Relaxed point defects in GaP (P63mc)

Each is one defect in a periodic cell, named by the atoms that it adds and removes. Nearby atoms may have rearranged, and its site needn't be the most stable one. Unless it was free, the lattice is the bulk crystal's, which may come from another functional.

One interstitial H atom (Ga24HP24, charge +1), relaxed in r2SCAN:
49
Lattice="7.6873 0 -6.3336 -3.8437 6.6574 -6.3336 3.8437 6.6574 6.3336" pbc="T T T"
Ga 3.833 4.462 -9.484
Ga 1.909 7.767 -9.458
Ga 5.751 7.795 -9.476
P 3.796 4.464 -7.125
P 1.871 7.77 -7.105
P 5.717 7.777 -7.115
Ga 1.869 5.549 -6.315
Ga 5.717 5.563 -6.32
Ga 3.8 8.882 -6.319
Ga 7.632 8.878 -6.318
Ga 7.554 2.272 -6.224
P 3.89 2.28 -4.002
P 1.894 5.584 -3.955
P 5.745 5.578 -3.952
P 3.826 8.904 -3.952
P 7.674 8.904 -3.952
P 5.76 12.232 -3.955
P 7.648 2.255 -3.889
P -1.934 5.566 -3.927
P -0.017 8.912 -3.937
Ga 3.814 4.493 -3.166
Ga 1.906 7.8 -3.155
Ga 5.753 7.796 -3.164
Ga 9.589 7.776 -3.164
Ga 3.856 11.12 -3.168
Ga -0.003 4.475 -3.136
Ga 7.665 4.48 -3.138
H 1.662 1.183 -1.873
P -0.049 4.446 -0.773
P 3.78 4.449 -0.807
P 7.653 4.446 -0.783
P 1.858 7.77 -0.796
P 5.716 7.776 -0.789
P 9.573 7.771 -0.8
P -0.06 11.099 -0.784
P 3.795 11.119 -0.806
P 1.839 1.123 -0.464
Ga 3.767 8.896 -0.051
Ga 3.846 2.266 0.039
Ga 5.716 5.527 -0.041
Ga 1.868 5.558 0.012
Ga 9.561 5.561 0.018
Ga 7.662 8.9 -0.049
Ga 1.862 12.132 0.052
P 5.745 5.508 2.338
P 3.779 8.934 2.329
P 1.895 5.571 2.374
Ga 5.771 7.79 2.567
Ga 3.799 4.469 3.189

One interstitial H atom (Ga24HP24, charge -1), loosely relaxed in r2SCAN:
49
Lattice="7.6873 0 -6.3336 -3.8437 6.6574 -6.3336 3.8437 6.6574 6.3336" pbc="T T T"
Ga 3.921 4.477 -9.516
Ga 1.912 7.728 -9.534
Ga 5.787 8.223 -9.341
H 5.756 9.798 -8.698
P 1.915 7.725 -7.165
P 3.835 4.397 -7.135
P 5.752 7.693 -7.059
Ga -0.003 8.837 -6.374
Ga 5.752 12.141 -6.355
Ga -1.937 5.52 -6.271
Ga 1.912 5.508 -6.345
Ga 5.754 5.481 -6.301
Ga 3.835 8.83 -6.325
Ga 7.664 8.841 -6.322
P 3.844 2.206 -3.986
P 7.619 2.208 -4.033
P 1.942 5.522 -3.976
P 0.105 8.887 -4.031
P 3.861 8.867 -3.956
P 7.716 8.893 -3.957
P 5.778 12.171 -3.979
P 5.802 5.538 -3.945
P -1.9 5.693 -3.918
Ga 3.878 4.428 -3.185
Ga 7.758 4.376 -3.153
Ga -0.036 4.467 -3.198
Ga 1.956 7.736 -3.183
Ga 5.794 7.762 -3.183
Ga -0.003 11.065 -3.166
Ga 3.846 11.093 -3.168
P 1.913 1.072 -0.817
P -0.022 4.397 -0.82
P 3.833 4.406 -0.819
P 7.661 4.39 -0.799
P 1.9 7.73 -0.816
P 5.744 7.726 -0.81
P 9.591 7.711 -0.828
P 0.007 11.06 -0.796
P 3.823 11.069 -0.796
Ga -0.021 2.174 -0.047
Ga 1.903 5.505 -0.028
Ga 5.754 5.508 0.002
Ga 3.822 8.839 -0.014
Ga 7.671 8.828 -0.024
P 1.939 5.537 2.336
P 5.773 5.556 2.365
P 3.843 8.885 2.355
Ga 1.934 7.748 3.138
Ga 5.77 7.771 3.153

Si in place of one P atom (Ga48P47Si, charge -1), relaxed in r2SCAN:
96
Lattice="0 0 12.6672 11.531 6.6574 0 0 13.3148 0" pbc="T T T"
Ga 0.002 2.219 0.012
Ga 1.91 5.543 0.008
Ga 5.764 5.545 0.005
Ga 9.609 5.561 0.011
Ga 0.001 8.883 0.006
Ga 3.847 8.876 0.005
Ga 7.703 8.868 0.009
Ga 1.929 12.219 0.008
Ga 5.772 12.204 0.005
Ga 9.624 12.203 0.011
Ga 3.836 15.524 0.011
Ga 7.69 15.535 0.003
Si 0.001 2.219 2.368
P 5.759 5.545 2.373
P 9.591 5.54 2.379
P 1.916 5.568 2.375
P 3.844 8.873 2.372
P 7.671 8.863 2.376
P 1.944 12.197 2.375
P 5.767 12.202 2.374
P 9.61 12.225 2.379
P 3.858 15.521 2.379
P 7.686 15.535 2.37
P 11.53 15.536 2.375
Ga 1.907 1.112 3.168
Ga 3.827 4.431 3.157
Ga 1.923 7.772 3.164
Ga 5.755 7.766 3.164
Ga 9.617 7.773 3.167
Ga -0.001 11.107 3.155
Ga 3.844 11.085 3.163
Ga 7.692 11.087 3.157
Ga 11.526 11.082 3.167
Ga 5.77 14.424 3.162
Ga 9.599 14.431 3.162
Ga 7.679 17.746 3.163
P 3.84 4.434 5.535
P 7.685 4.438 5.537
P 1.923 7.772 5.538
P 5.761 7.766 5.538
P 9.595 7.757 5.548
P -0.001 11.099 5.532
P 3.848 11.09 5.537
P 7.692 11.096 5.534
P 11.53 11.112 5.548
P 1.936 14.417 5.55
P 5.769 14.422 5.536
P 9.609 14.427 5.536
Ga 0.002 2.22 6.32
Ga 1.921 5.55 6.335
Ga 5.762 5.546 6.333
Ga 9.609 5.549 6.341
Ga 0.002 8.882 6.334
Ga 3.846 8.876 6.343
Ga 7.689 8.875 6.336
Ga 1.927 12.206 6.335
Ga 5.771 12.202 6.333
Ga 9.614 12.207 6.341
Ga 3.846 15.53 6.34
Ga 7.69 15.535 6.334
P -0.001 2.218 8.695
P 3.848 2.221 8.707
P 5.763 5.546 8.705
P 1.927 5.55 8.701
P 3.843 8.875 8.714
P 7.681 8.88 8.701
P 1.922 12.197 8.7
P 5.765 12.205 8.705
P 9.601 12.208 8.707
P 7.686 15.534 8.704
P 11.53 15.534 8.705
P 9.609 18.855 8.707
Ga 3.838 4.437 9.511
Ga 7.683 4.437 9.506
Ga 1.916 7.764 9.507
Ga 5.765 7.765 9.507
Ga 9.599 7.763 9.494
Ga 3.84 11.096 9.506
Ga 7.682 11.094 9.512
Ga 11.527 11.1 9.494
Ga 1.922 14.418 9.495
Ga 5.762 14.423 9.506
Ga 9.604 14.424 9.505
Ga 11.529 17.752 9.51
P 1.922 1.111 11.845
P 9.612 7.766 11.844
P 11.528 11.095 11.844
P 3.839 4.434 11.877
P 7.688 4.44 11.872
P 1.92 7.768 11.874
P 5.767 7.766 11.873
P 0.001 11.102 11.876
P 3.846 11.095 11.872
P 7.693 11.094 11.878
P 5.766 14.424 11.872
P 9.61 14.425 11.871

Si in place of one P atom (Ga48P47Si, charge +1), relaxed in r2SCAN:
96
Lattice="0 0 12.6672 11.531 6.6574 0 0 13.3148 0" pbc="T T T"
Ga 1.905 5.543 0.001
Ga 5.755 5.543 -0.001
Ga 9.596 5.555 0.001
Ga 7.687 8.865 0.002
Si 11.519 8.872 2.344
P 5.761 5.543 2.363
P 1.93 5.573 2.365
P 0.001 8.878 2.361
P 3.842 8.888 2.357
P 7.676 8.868 2.366
P 1.918 12.223 2.362
P 5.77 12.203 2.361
P 9.625 12.191 2.361
P 3.863 15.527 2.362
P 7.692 15.521 2.359
P 9.592 18.848 2.366
Ga 1.959 1.133 3.201
Ga 0.049 4.449 3.195
Ga 3.846 4.438 3.164
Ga 1.933 7.791 3.173
Ga 5.766 7.769 3.166
Ga 9.619 7.76 3.182
Ga -0.001 11.106 3.165
Ga 3.853 11.106 3.171
Ga 7.705 11.086 3.166
Ga 5.788 14.416 3.174
Ga 9.625 14.419 3.169
Ga 7.689 17.742 3.168
P 3.839 4.437 5.528
P 7.681 4.434 5.53
P 0.004 4.453 5.547
P 1.916 7.77 5.533
P 5.76 7.764 5.528
P 9.588 7.755 5.547
P 3.837 11.095 5.53
P 7.683 11.09 5.529
P 1.933 14.421 5.549
P 5.764 14.418 5.533
P 9.604 14.421 5.529
P 11.523 17.752 5.529
Ga 3.843 2.222 6.341
Ga 1.921 5.549 6.344
Ga 5.757 5.544 6.333
Ga 9.597 5.542 6.34
Ga 3.838 8.872 6.333
Ga 7.675 8.87 6.342
Ga 11.511 8.87 6.332
Ga 1.909 12.197 6.341
Ga 5.759 12.198 6.335
Ga 9.596 12.201 6.337
Ga 7.679 15.533 6.337
Ga 11.521 15.533 6.335
P 3.853 2.225 8.698
P 5.767 5.547 8.698
P 1.932 5.552 8.701
P 0.002 8.875 8.699
P 3.843 8.877 8.697
P 7.678 8.881 8.7
P 11.529 8.876 8.694
P 1.921 12.2 8.698
P 5.765 12.207 8.699
P 9.604 12.207 8.695
P 7.688 15.533 8.7
P 9.609 18.852 8.698
Ga 0.006 4.447 9.486
Ga 3.849 4.44 9.507
Ga 7.688 4.438 9.501
Ga 1.925 7.77 9.501
Ga 5.765 7.766 9.5
Ga 9.602 7.762 9.482
Ga 0.001 11.094 9.505
Ga 3.847 11.095 9.498
Ga 7.688 11.097 9.504
Ga 1.933 14.426 9.486
Ga 5.77 14.425 9.502
Ga 9.612 14.425 9.498
P 1.916 1.11 11.837
P 9.599 7.763 11.831
P 11.528 11.094 11.836
P 3.834 4.435 11.871
P 7.681 4.437 11.866
P 1.914 7.766 11.865
P 5.762 7.765 11.865
P 3.833 11.097 11.863
P 7.682 11.091 11.868
P 5.76 14.42 11.866
P 9.603 14.417 11.863
P 11.523 17.753 11.868
Ga 3.828 2.21 12.663
Ga 3.835 8.874 12.66
Ga 11.512 8.87 12.66
Ga 1.908 12.215 12.664
Ga 5.756 12.199 12.663
Ga 9.61 12.192 12.662
Ga 7.679 15.53 12.662
Ga 11.52 15.532 12.664

Si in place of one P atom (Ga48P47Si, atomic moments summing to 0.6 μB), relaxed in r2SCAN:
96
Lattice="0 0 12.6672 11.531 6.6574 0 0 13.3148 0" pbc="T T T"
Ga 1.909 5.543 0
Ga 5.761 5.544 0
Ga 9.6 5.556 0.004
Ga 3.838 8.877 0.001
Ga 11.525 8.874 0
Ga 5.768 12.202 -0.001
Ga 9.616 12.197 0.004
Ga 3.835 15.526 0.006
Ga 7.684 15.529 -0.001
Ga 11.527 15.537 0
P 5.767 5.548 2.366
P 9.59 5.539 2.372
P 1.926 5.568 2.367
P 0.004 8.881 2.368
P 3.84 8.883 2.367
P 7.674 8.861 2.366
Si 11.516 8.871 2.354
P 1.929 12.21 2.365
P 5.771 12.206 2.367
P 9.616 12.207 2.372
P 3.858 15.529 2.373
P 7.689 15.526 2.365
Ga 1.935 1.123 3.185
Ga 0.026 4.438 3.183
Ga 3.842 4.441 3.159
Ga 1.928 7.776 3.166
Ga 5.761 7.77 3.167
Ga 9.62 7.768 3.176
Ga 3.853 11.098 3.166
Ga 7.696 11.082 3.162
Ga 5.776 14.423 3.166
Ga 9.617 14.43 3.167
Ga 7.687 17.743 3.166
Ga 11.528 17.765 3.161
P 3.842 4.435 5.528
P 0.003 4.456 5.546
P 1.92 7.769 5.533
P 5.756 7.766 5.534
P 9.596 7.758 5.549
P 3.844 11.092 5.532
P 7.687 11.094 5.531
P 1.937 14.418 5.547
P 5.762 14.421 5.532
P 9.609 14.425 5.533
P 7.681 17.747 5.534
P 11.525 17.754 5.53
Ga 3.845 2.22 6.343
Ga 1.926 5.549 6.338
Ga 5.761 5.545 6.333
Ga 9.601 5.546 6.338
Ga -0.001 8.878 6.334
Ga 3.839 8.874 6.341
Ga 7.681 8.872 6.334
Ga 11.527 8.877 6.326
Ga 1.918 12.198 6.334
Ga 5.765 12.202 6.334
Ga 9.605 12.205 6.339
Ga 7.683 15.53 6.333
P 0.001 2.22 8.694
P 3.854 2.224 8.705
P 5.769 5.549 8.701
P 1.933 5.554 8.7
P 0.001 8.879 8.702
P 3.845 8.881 8.708
P 7.682 8.879 8.695
P 1.921 12.2 8.695
P 5.768 12.204 8.701
P 9.605 12.207 8.7
P 7.691 15.531 8.7
P 9.608 18.856 8.7
Ga 0.006 4.447 9.488
Ga 3.846 4.441 9.507
Ga 1.921 7.77 9.502
Ga 5.766 7.768 9.502
Ga 9.603 7.764 9.489
Ga -0.001 11.098 9.505
Ga 3.843 11.101 9.502
Ga 7.689 11.093 9.505
Ga 1.93 14.423 9.488
Ga 5.769 14.422 9.501
Ga 9.611 14.424 9.502
Ga 7.687 17.751 9.501
P 1.923 1.113 11.841
P 9.608 7.763 11.84
P 11.528 11.096 11.84
P 3.838 4.434 11.873
P 1.917 7.768 11.868
P 5.759 7.766 11.868
P 3.842 11.097 11.869
P 7.689 11.091 11.871
P 5.762 14.422 11.866
P 9.608 14.42 11.868
P 7.684 17.748 11.867
P 11.525 17.757 11.871
Ga 7.694 8.864 12.666
Ga 1.918 12.217 12.663

Zn in place of one Ga atom (Ga23P24Zn, charge -1), relaxed in r2SCAN:
48
Lattice="7.6873 0 -6.3336 -3.8437 6.6574 -6.3336 3.8437 6.6574 6.3336" pbc="T T T"
Ga 3.862 4.452 -9.503
Ga 1.962 7.791 -9.497
Ga 5.757 7.788 -9.494
P 3.836 4.424 -7.131
P 1.91 7.757 -7.125
P 5.75 7.76 -7.124
Zn 7.675 2.211 -6.332
Ga 1.913 5.534 -6.338
Ga 5.774 5.531 -6.344
Ga -0.03 8.846 -6.344
Ga 3.828 8.864 -6.333
Ga 7.67 8.873 -6.337
P 3.863 2.221 -3.977
P 7.702 2.228 -3.975
P -1.909 5.565 -3.975
P 1.937 5.555 -3.969
P 5.784 5.552 -3.966
P 0.007 8.884 -3.965
P 3.858 8.884 -3.962
P 7.704 8.887 -3.968
P 5.779 12.221 -3.966
Ga 3.863 4.439 -3.171
Ga 7.707 4.42 -3.163
Ga 0.01 4.457 -3.15
Ga 1.933 7.776 -3.168
Ga 5.785 7.77 -3.167
Ga 3.863 11.107 -3.166
Ga 1.951 1.117 -3.147
P 1.902 1.107 -0.799
P -0.016 4.423 -0.803
P 3.824 4.424 -0.799
P 7.669 4.425 -0.793
P 1.907 7.765 -0.799
P 5.744 7.754 -0.797
P 9.607 7.76 -0.802
P -0.019 11.096 -0.798
P 3.832 11.081 -0.796
Ga 1.881 5.532 -0.02
Ga 5.745 5.53 -0.003
Ga 9.58 5.561 -0.01
Ga 7.691 8.84 -0.021
Ga 3.827 8.863 0.007
Ga 1.914 12.219 -0.017
P 1.929 5.555 2.357
P 5.778 5.557 2.365
P 3.86 8.887 2.371
Ga 3.855 4.449 3.163
Ga 1.937 7.766 3.184

Zn in place of one Ga atom (Ga23P24Zn, charge +1), loosely relaxed in r2SCAN:
48
Lattice="7.6873 0 -6.3336 -3.8437 6.6574 -6.3336 3.8437 6.6574 6.3336" pbc="T T T"
Ga 1.952 7.764 -9.481
Ga 5.746 7.76 -9.453
P 3.855 4.451 -7.14
P 1.881 7.774 -7.121
P 5.727 7.782 -7.093
Ga 1.908 5.55 -6.325
Ga 5.751 5.579 -6.314
Ga 7.709 8.766 -6.286
Ga 3.841 8.946 -6.312
Ga 0.059 8.958 -6.255
Ga 5.884 12.148 -6.313
Ga 3.712 2.312 -6.232
Zn 7.702 2.615 -6.064
P 1.947 5.549 -3.977
P 5.78 5.546 -3.955
P -1.926 5.57 -3.976
P 3.865 8.905 -3.952
P 5.807 12.213 -3.955
P 3.826 2.188 -3.899
P -0.011 8.842 -3.94
P 7.75 8.843 -3.914
P 7.693 2.27 -3.833
Ga 3.863 4.443 -3.18
Ga 0.008 4.481 -3.189
Ga 1.956 7.758 -3.186
Ga 5.793 7.765 -3.189
Ga -0.01 11.065 -3.161
Ga 3.86 11.136 -3.189
Ga 7.721 11.078 -3.176
Ga 7.705 4.48 -3.108
P 1.235 0.962 -0.906
P 10.291 7.599 -0.911
P 3.814 4.438 -0.818
P 7.704 4.523 -0.76
P -0.023 4.576 -0.844
P 5.768 7.75 -0.825
P 1.954 7.76 -0.824
P -0.006 10.916 -0.799
P 3.806 11.178 -0.832
Ga 3.845 8.946 -0.071
Ga 5.754 5.544 0.022
Ga 1.912 5.571 -0.01
Ga 1.811 12.152 -0.007
P 3.855 8.952 2.266
P 1.936 5.535 2.355
P 5.742 5.526 2.362
Ga 2.048 7.748 3.121
Ga 5.654 7.742 3.119

One interstitial H atom (Ga16HP16, net moment 1 μB), relaxed in r2SCAN with the lattice free:
33
Lattice="-3.8352 -6.6709 0.0173 -7.6948 0.0141 0.0173 0.0284 0.0165 -12.6998" pbc="T T T"
P -7.595 -4.385 -10.371
P -3.793 -4.418 -10.373
P -5.723 -1.076 -10.374
P -1.883 -1.087 -10.361
Ga -9.518 -5.495 -9.65
Ga -3.81 -2.199 -9.568
Ga -5.702 -5.539 -9.541
Ga -7.648 -2.168 -9.541
H -11.06 -6.385 -7.956
P -9.881 -5.704 -7.31
P -5.813 -5.548 -7.172
P -7.711 -2.26 -7.172
P -3.832 -2.212 -7.191
Ga -7.753 -4.476 -6.373
Ga -3.906 -4.405 -6.352
Ga -5.768 -1.179 -6.352
Ga -1.907 -1.101 -6.393
P -7.691 -4.44 -3.997
P -3.839 -4.436 -3.994
P -5.761 -1.106 -3.994
P -1.915 -1.105 -4.022
Ga -5.764 -5.555 -3.203
Ga -9.607 -5.546 -3.188
Ga -7.693 -2.214 -3.203
Ga -3.833 -2.212 -3.201
P -5.759 -5.558 -0.834
P -9.609 -5.547 -0.816
P -7.693 -2.208 -0.834
P -3.837 -2.215 -0.836
Ga -7.675 -4.431 -0.039
Ga -3.841 -4.439 -0.041
Ga -5.765 -1.107 -0.042
Ga -1.915 -1.106 -0.034

One Ga vacancy (Ga35P36, net moment 0.3 μB), relaxed in r2SCAN:
71
Lattice="-11.531 0 0 5.7655 -9.9861 0 0 0 12.6672" pbc="T T T"
Ga -1.972 -7.769 0.007
Ga 1.972 -7.769 0.007
Ga -7.659 -4.478 0.007
Ga -3.872 -4.478 0.007
Ga 0 -4.437 0.01
Ga -9.631 -1.063 0.007
Ga -5.765 -1.108 0.004
Ga -1.9 -1.063 0.007
P -5.765 -7.766 2.179
P -1.934 -7.771 2.372
P 1.934 -7.771 2.372
P -7.676 -4.445 2.372
P -3.855 -4.445 2.372
P 0 -4.437 2.374
P -9.61 -1.095 2.372
P -5.765 -1.108 2.373
P -1.921 -1.095 2.372
Ga -3.919 -8.832 3.143
Ga 3.919 -8.832 3.143
Ga -5.765 -5.634 3.143
Ga 0 -8.871 3.164
Ga -1.928 -5.55 3.159
Ga 1.928 -5.55 3.159
Ga -7.691 -2.22 3.164
Ga -3.84 -2.22 3.164
Ga 0 -2.21 3.159
P -3.849 -8.871 5.53
P 0 -8.873 5.538
P 3.849 -8.871 5.53
P -5.765 -5.553 5.529
P -1.922 -5.546 5.533
P 1.922 -5.546 5.533
P -7.689 -2.218 5.538
P -3.842 -2.218 5.538
P 0 -2.217 5.533
Ga -5.765 -7.765 6.345
Ga -1.929 -7.765 6.332
Ga 1.929 -7.765 6.332
Ga -7.683 -4.443 6.332
Ga -3.848 -4.443 6.332
Ga 0 -4.436 6.33
Ga -9.613 -1.101 6.332
Ga -5.765 -1.108 6.332
Ga -1.918 -1.101 6.332
P -5.765 -7.765 8.709
P -1.927 -7.766 8.708
P 1.927 -7.766 8.708
P -7.684 -4.44 8.708
P -3.847 -4.44 8.708
P 0 -4.436 8.702
P -9.611 -1.103 8.708
P -5.765 -1.108 8.703
P -1.92 -1.103 8.708
Ga 0 -8.876 9.506
Ga -1.921 -5.545 9.506
Ga 1.921 -5.545 9.506
Ga -7.686 -2.217 9.507
Ga -3.845 -2.217 9.507
Ga 0 -2.218 9.507
Ga -3.842 -8.876 9.55
Ga 3.842 -8.876 9.55
Ga -5.765 -5.544 9.551
P 0 -8.873 11.873
P -3.919 -8.832 11.888
P 3.919 -8.832 11.888
P -5.765 -5.634 11.89
P -1.922 -5.546 11.874
P 1.922 -5.546 11.874
P -7.689 -2.219 11.874
P -3.842 -2.219 11.874
P 0 -2.217 11.874
